Relaxed point defects in BeSnGa2As4 (I-42m)

Each is one defect in a periodic cell, named by the atoms that it adds and removes. Nearby atoms may have rearranged, and its site needn't be the most stable one. Unless it was free, the lattice is the bulk crystal's, which may come from another functional.

One interstitial H atom (As16Be4Ga8HSn4), relaxed in r2SCAN with the lattice free:
33
Lattice="5.6593 5.6593 0 5.7004 -5.7004 0 -17.0396 0.0617 -11.2868" pbc="T T T"
As -10.053 -4.357 -9.897
As -12.603 -1.207 -9.888
As -6.923 -1.227 -9.897
As -10.073 1.323 -9.888
Ga -5.628 -2.784 -8.494
Ga -2.837 0.008 -8.494
Ga -8.48 0.068 -8.494
Ga -5.688 2.859 -8.494
As -1.531 1.569 -7.082
H -2.829 2.867 -7.141
As -4.126 4.165 -7.082
As -4.079 -1.542 -7.046
As -7.238 1.617 -7.046
Sn -5.658 0.038 -5.668
Be -2.808 -2.813 -5.638
Sn 0.022 0.017 -5.609
Be -2.829 2.867 -5.585
As -1.551 -1.556 -4.221
As -4.102 1.594 -4.245
As 1.594 1.59 -4.221
As -1.555 4.141 -4.245
Ga 0.031 -2.821 -2.823
Ga -2.816 0.026 -2.823
Ga 2.859 0.008 -2.823
Ga 0.013 2.855 -2.823
As 4.448 -4.41 -1.409
As 1.295 -1.257 -1.409
As 6.968 -1.27 -1.409
As 4.435 1.263 -1.409
Sn 2.872 -2.833 -0.017
Be 0.022 0.017 -0.013
Be 5.701 -0.004 -0.004
Sn 2.851 2.847 -0.025
